Cubic Cs6TeSF2 from first principles

Cs6TeSF2 was derived from Cs3TeF (Pm-3m; itself a randomly generated crystal) by replacing 50% of the Te by S in an ordered pattern.

How was it computed?
The geometry is from PBE (our DFT code, 420 eV cutoff) under symmetry constraints. Single-point runs followed with the hybrid PBE0@PBE (GPAW). Values from the machine-learned potential SevenNet-0+D3(BJ) follow a separate relaxation.

Computing times, on virtual CPUs of a shared Intel Xeon (Granite Rapids) server
Method | k-points | One run
PBE (our DFT code) | 4×4×4 | 33 s on 1 CPU
r2SCAN+D4 (our DFT code) | 4×4×4 | 26 s on 1 CPU
PBE0@PBE (GPAW) | 2×2×2 | not given
SevenNet-0+D3(BJ) | n/a | under 1 s on 1 CPU
One run is the wall time to compute the 10-atom cell from scratch, at fixed geometry with those k-points, plus any analysis of its bands, orbitals and charges, which differs between methods.

A machine-learned potential finds that this structure, once disturbed, distorts and gains at least 30 meV per atom. Spin-orbit coupling is left out of the properties listed below, though the crystal holds Te. The formation energy's elemental references include the S8 molecule.

What does the calculation predict?
Property | PBE | PBE0@PBE | SevenNet-0+D3(BJ)
Band gap (eV) | 1.87 | 3.49 | n/a
Formation energy (eV/atom) | −1.625 | n/a | −1.662
Volume per atom (Å³) | 39.54 | n/a | 36.71
Bulk modulus (GPa) | 16 | n/a | 18
Harmonic-mean electron mass (m_e) | 0.267 | n/a | n/a

In PBE the gap is direct in this ordered cell; the valence edge is mainly S p; the conduction edge is mainly Cs s.

What is known of its stability?
At 0 K, PBE finds it unstable, with imaginary vibration at the zone centre (down to 48i cm⁻¹).

Where are the atoms?
data_Cs6TeSF2
_symmetry_space_group_name_H-M 'Fm-3m'
_symmetry_Int_Tables_number 225
_cell_length_a 11.651
_cell_length_b 11.651
_cell_length_c 11.651
_cell_angle_alpha 90
_cell_angle_beta 90
_cell_angle_gamma 90
loop_
_atom_site_label
_atom_site_fract_x
_atom_site_fract_y
_atom_site_fract_z
F1 0.25 0.25 0.25
S1 0 0 0.5
Te1 0 0 0
Cs1 0 0.25 0.25